Relaxed structures: Fm-3m Al(110) on Pc Ag2ZnSiS4(010)

14 cells of Al(110) on 3 of Ag2ZnSiS4(010), with [001] along [101]; the film is strained by −1.1% and −2.6% in the plane and +2.0% along its normal. The learned potential PET-MAD placed the film on the substrate, for up to three pairs of terminations. DFT then relaxed up to 6 Å on each side of the interface, with the rest of the substrate held and the rest of the film rigid, and the same atoms of each slab alone.

The interface (Ag36Al126S72Si18Zn18), relaxed in r2SCAN+rVV10:
270
Lattice="-0.0649 7.8577 0 -19.2062 0 0 0 0 44.8" pbc="T T F"
S -15.513 6.219 6.734
S -9.111 6.219 6.734
S -2.709 6.219 6.734
S -15.165 1.838 7.059
S -8.763 1.838 7.059
S -2.361 1.838 7.059
Ag -13.276 5.83 7.614
Ag -6.874 5.83 7.614
Ag -0.472 5.83 7.614
S -18.124 0.064 7.661
S -11.722 0.064 7.661
S -5.319 0.064 7.661
Zn -13.05 1.883 7.799
Zn -6.648 1.883 7.799
Zn -0.246 1.883 7.799
Si -15.968 0.031 7.874
Si -9.566 0.031 7.874
Si -3.163 0.031 7.874
Ag -15.856 4.118 8.087
Ag -9.454 4.118 8.087
Ag -3.052 4.118 8.087
S -18.459 3.829 8.432
S -12.057 3.829 8.432
S -5.655 3.829 8.432
S -15.418 7.838 9.961
Ag -12.869 7.834 10.015
S -9.016 7.838 9.961
Ag -6.467 7.834 10.015
S -2.614 7.838 9.961
Ag -0.065 7.834 10.015
Si -19.198 3.986 10.438
Si -12.796 3.986 10.438
Si -6.394 3.986 10.438
S -14.927 4.074 10.507
S -8.525 4.074 10.507
S -2.123 4.074 10.507
Zn -16.015 5.993 11.212
Zn -9.613 5.993 11.212
Zn -3.211 5.993 11.212
Ag -16.12 1.981 11.271
Ag -9.718 1.981 11.271
Ag -3.316 1.981 11.271
S -18.355 5.757 11.262
S -11.953 5.757 11.262
S -5.551 5.757 11.262
S -18.611 2.172 11.407
S -12.209 2.172 11.407
S -5.807 2.172 11.407
S -15.428 6.128 13.484
S -9.026 6.128 13.484
S -2.624 6.128 13.484
S -15.152 1.79 13.641
S -8.75 1.79 13.641
S -2.348 1.79 13.641
Ag -12.945 5.905 13.618
Ag -6.543 5.905 13.618
Ag -0.141 5.905 13.618
Zn -12.828 2.027 13.657
Zn -6.426 2.027 13.657
Zn -0.024 2.027 13.657
S -18.115 0.139 14.409
S -11.713 0.139 14.409
S -5.311 0.139 14.409
Si -15.989 0.037 14.508
Si -9.587 0.037 14.508
Si -3.185 0.037 14.508
Ag -16.037 3.929 14.712
Ag -9.635 3.929 14.712
Ag -3.233 3.929 14.712
S -18.558 3.872 14.884
S -12.156 3.872 14.884
S -5.754 3.872 14.884
S -15.39 7.801 16.535
S -8.988 7.801 16.535
S -2.586 7.801 16.535
Ag -12.804 0 16.707
Ag -6.402 0 16.707
Ag 0 0 16.707
Si -19.223 3.966 16.911
Si -12.821 3.966 16.911
Si -6.419 3.966 16.911
S -14.947 4.068 17.01
S -8.544 4.068 17.01
S -2.143 4.068 17.01
Ag -16.114 1.976 17.801
Ag -9.712 1.976 17.801
Ag -3.31 1.976 17.801
S -18.385 5.719 17.778
S -11.983 5.719 17.778
S -5.581 5.719 17.778
Zn -16.061 5.955 17.762
Zn -9.659 5.955 17.762
Zn -3.257 5.955 17.762
S -18.596 2.199 17.935
S -12.195 2.199 17.935
S -5.792 2.199 17.935
S -15.491 6.117 20.024
S -2.684 6.129 20.039
S -9.007 6.163 19.974
Ag -13.014 6.034 20.092
Ag -6.524 6.018 20.131
Ag -0.203 6.036 20.096
S -15.183 1.804 20.162
S -8.718 1.822 20.162
S -2.363 1.834 20.19
Zn -12.862 2.043 20.167
Zn -0.027 2.049 20.182
Zn -6.384 2.114 20.205
S -11.704 0.183 20.919
Si -16.016 0.052 21.034
Si -9.575 0.07 21.006
Si -3.187 0.07 21.049
S -18.145 0.179 21.004
S -5.32 0.217 21.021
Ag -9.768 3.975 21.033
Ag -16.041 3.938 21.33
S -12.264 3.945 21.338
S -18.592 3.963 21.323
S -5.71 3.991 21.418
Ag -3.154 3.961 21.445
S -8.966 7.673 23.01
S -15.334 7.756 23.03
S -2.539 7.772 23.066
Ag -12.773 0.107 23.249
S -8.664 3.943 23.34
Ag -19.175 0.079 23.409
Ag -6.359 0.212 23.363
Si -19.118 3.904 23.385
Si -12.868 3.885 23.379
Si -6.551 4.067 23.376
S -14.953 3.677 23.644
S -2.012 3.789 23.724
S -18.101 2.236 24.229
S -18.191 5.705 24.189
S -12.053 5.719 24.212
Zn -15.744 5.76 24.191
S -11.9 2.224 24.316
Zn -9.6 5.832 24.323
S -5.834 5.818 24.386
S -5.763 2.39 24.492
Zn -2.585 5.876 24.461
Ag -9.036 1.739 24.59
Ag -16.121 0.328 25.493
Ag -2.815 0.432 25.615
Al -17.89 2.312 26.577
Al -12.337 2.299 26.635
Al -6.909 2.281 26.611
Al -17.934 6.114 26.593
Al -12.357 6.083 26.596
Al -6.85 6.105 26.612
Al -15.063 2.359 26.731
Al -15.086 6.097 26.714
Al -4.156 2.343 26.797
Al -1.412 2.313 26.818
Al -9.561 6.183 26.773
Al -4.149 6.153 26.835
Al -1.424 6.201 26.82
Al -9.601 2.275 26.934
Al -19.166 0.312 28.043
Al -13.676 0.277 27.964
Al -10.995 0.25 28.005
Al -5.501 0.305 28.005
Al -16.519 4.222 28.031
Al -16.474 0.293 28.089
Al -8.167 0.257 28.105
Al -19.226 4.229 28.098
Al -13.695 4.222 28.086
Al -10.993 4.243 28.093
Al -8.203 4.241 28.138
Al -5.534 4.215 28.135
Al -2.774 4.241 28.164
Al -2.74 0.292 28.264
Al -15.087 2.23 29.534
Al -15.12 6.209 29.54
Al -12.345 2.241 29.573
Al -9.6 2.231 29.616
Al -6.856 2.241 29.597
Al -4.135 2.242 29.613
Al -1.348 2.249 29.609
Al -17.831 2.254 29.561
Al -17.87 6.211 29.562
Al -12.386 6.209 29.575
Al -9.636 6.199 29.597
Al -6.869 6.211 29.604
Al -4.171 6.209 29.638
Al -1.37 6.206 29.627
Al -16.468 4.229 30.947
Al -19.17 0.306 31.03
Al -16.43 0.299 31.007
Al -13.704 0.298 30.999
Al -10.96 0.295 31.011
Al -8.221 0.291 31.013
Al -5.473 0.307 31.039
Al -2.715 0.296 31.044
Al -19.201 4.229 31.026
Al -13.732 4.229 30.991
Al -10.997 4.232 30.996
Al -8.247 4.23 30.995
Al -5.508 4.224 31.034
Al -2.748 4.223 30.989
Al -17.828 2.265 32.477
Al -15.084 2.265 32.477
Al -12.34 2.265 32.477
Al -9.597 2.265 32.477
Al -6.853 2.265 32.477
Al -4.109 2.265 32.477
Al -1.365 2.265 32.477
Al -17.86 6.193 32.477
Al -15.117 6.193 32.477
Al -12.373 6.193 32.477
Al -9.629 6.193 32.477
Al -6.885 6.193 32.477
Al -4.142 6.193 32.477
Al -1.398 6.193 32.477
Al -19.183 0.299 33.934
Al -16.439 0.299 33.934
Al -13.695 0.299 33.934
Al -10.952 0.299 33.934
Al -8.208 0.299 33.934
Al -5.464 0.299 33.934
Al -2.72 0.299 33.934
Al -19.215 4.228 33.934
Al -16.471 4.228 33.934
Al -13.728 4.228 33.934
Al -10.984 4.228 33.934
Al -8.24 4.228 33.934
Al -5.497 4.228 33.934
Al -2.753 4.228 33.934
Al -17.826 2.265 35.334
Al -15.083 2.265 35.334
Al -12.339 2.265 35.334
Al -9.595 2.265 35.334
Al -6.851 2.265 35.334
Al -4.108 2.265 35.334
Al -1.364 2.265 35.334
Al -17.859 6.194 35.334
Al -15.115 6.194 35.334
Al -12.371 6.194 35.334
Al -9.628 6.194 35.334
Al -6.884 6.194 35.334
Al -4.14 6.194 35.334
Al -1.396 6.194 35.334
Al -19.182 0.301 36.808
Al -16.439 0.301 36.808
Al -13.695 0.301 36.808
Al -10.951 0.301 36.808
Al -8.207 0.301 36.808
Al -5.464 0.301 36.808
Al -2.72 0.301 36.808
Al -19.215 4.229 36.808
Al -16.471 4.229 36.808
Al -13.727 4.229 36.808
Al -10.983 4.229 36.808
Al -8.24 4.229 36.808
Al -5.496 4.229 36.808
Al -2.752 4.229 36.808
Al -17.826 2.266 38.173
Al -15.082 2.266 38.173
Al -12.339 2.266 38.173
Al -9.595 2.266 38.173
Al -6.851 2.266 38.173
Al -4.107 2.266 38.173
Al -1.364 2.266 38.173
Al -17.859 6.195 38.173
Al -15.115 6.195 38.173
Al -12.371 6.195 38.173
Al -9.627 6.195 38.173
Al -6.884 6.195 38.173
Al -4.14 6.195 38.173
Al -1.396 6.195 38.173

The strained slab of Fm-3m Al(110) alone (Al126), relaxed in r2SCAN+rVV10:
126
Lattice="-0.0649 7.8577 0 -19.2062 0 0 0 0 25.6" pbc="T T F"
Al -17.831 2.265 7.099
Al -15.087 2.265 7.099
Al -12.343 2.265 7.099
Al -9.599 2.265 7.099
Al -6.855 2.265 7.099
Al -4.112 2.265 7.099
Al -1.368 2.265 7.099
Al -17.863 6.193 7.099
Al -15.119 6.193 7.099
Al -12.375 6.193 7.099
Al -9.632 6.194 7.099
Al -6.888 6.193 7.099
Al -4.144 6.193 7.099
Al -1.4 6.193 7.099
Al -19.186 0.3 8.433
Al -16.442 0.3 8.433
Al -13.699 0.301 8.433
Al -10.955 0.301 8.433
Al -8.211 0.301 8.433
Al -5.468 0.3 8.433
Al -2.724 0.3 8.433
Al -19.219 4.229 8.433
Al -16.475 4.229 8.433
Al -13.731 4.229 8.433
Al -10.987 4.229 8.433
Al -8.244 4.23 8.433
Al -5.5 4.23 8.433
Al -2.756 4.23 8.433
Al -17.831 2.265 9.911
Al -15.088 2.265 9.911
Al -12.344 2.265 9.911
Al -9.6 2.265 9.911
Al -6.856 2.265 9.911
Al -4.113 2.265 9.911
Al -1.369 2.265 9.911
Al -17.864 6.194 9.911
Al -15.12 6.194 9.911
Al -12.376 6.194 9.911
Al -9.632 6.194 9.911
Al -6.889 6.194 9.911
Al -4.145 6.194 9.911
Al -1.401 6.194 9.911
Al -19.187 0.301 11.324
Al -16.443 0.301 11.324
Al -13.7 0.301 11.324
Al -10.956 0.301 11.324
Al -8.212 0.301 11.324
Al -5.469 0.301 11.324
Al -2.725 0.3 11.324
Al -19.22 4.229 11.324
Al -16.476 4.229 11.324
Al -13.732 4.229 11.324
Al -10.989 4.23 11.324
Al -8.245 4.23 11.324
Al -5.501 4.23 11.324
Al -2.757 4.229 11.324
Al -17.832 2.265 12.797
Al -15.089 2.265 12.797
Al -12.345 2.265 12.797
Al -9.601 2.265 12.797
Al -6.858 2.265 12.797
Al -4.114 2.265 12.797
Al -1.37 2.265 12.797
Al -17.865 6.194 12.797
Al -15.121 6.194 12.797
Al -12.377 6.194 12.797
Al -9.634 6.194 12.797
Al -6.89 6.194 12.797
Al -4.146 6.194 12.797
Al -1.403 6.194 12.797
Al -19.187 0.3 14.254
Al -16.444 0.3 14.254
Al -13.7 0.3 14.254
Al -10.956 0.3 14.254
Al -8.212 0.3 14.254
Al -5.469 0.3 14.254
Al -2.725 0.3 14.254
Al -19.22 4.229 14.254
Al -16.476 4.229 14.254
Al -13.732 4.229 14.254
Al -10.989 4.229 14.254
Al -8.245 4.229 14.254
Al -5.501 4.229 14.254
Al -2.757 4.229 14.254
Al -17.831 2.266 15.654
Al -15.087 2.266 15.654
Al -12.344 2.266 15.654
Al -9.6 2.266 15.654
Al -6.856 2.266 15.654
Al -4.112 2.266 15.654
Al -1.369 2.266 15.654
Al -17.863 6.195 15.654
Al -15.12 6.195 15.654
Al -12.376 6.195 15.654
Al -9.632 6.195 15.654
Al -6.888 6.195 15.654
Al -4.145 6.195 15.654
Al -1.401 6.195 15.654
Al -19.187 0.301 17.128
Al -16.443 0.301 17.128
Al -13.699 0.301 17.128
Al -10.956 0.301 17.128
Al -8.212 0.301 17.128
Al -5.468 0.301 17.128
Al -2.724 0.301 17.128
Al -19.219 4.23 17.128
Al -16.476 4.23 17.128
Al -13.732 4.23 17.128
Al -10.988 4.23 17.128
Al -8.244 4.23 17.128
Al -5.501 4.23 17.128
Al -2.757 4.23 17.128
Al -17.831 2.267 18.494
Al -15.087 2.267 18.494
Al -12.343 2.267 18.494
Al -9.6 2.267 18.494
Al -6.856 2.267 18.494
Al -4.112 2.267 18.494
Al -1.368 2.267 18.494
Al -17.863 6.196 18.494
Al -15.12 6.196 18.494
Al -12.376 6.196 18.494
Al -9.632 6.196 18.494
Al -6.888 6.196 18.494
Al -4.145 6.196 18.494
Al -1.401 6.196 18.494
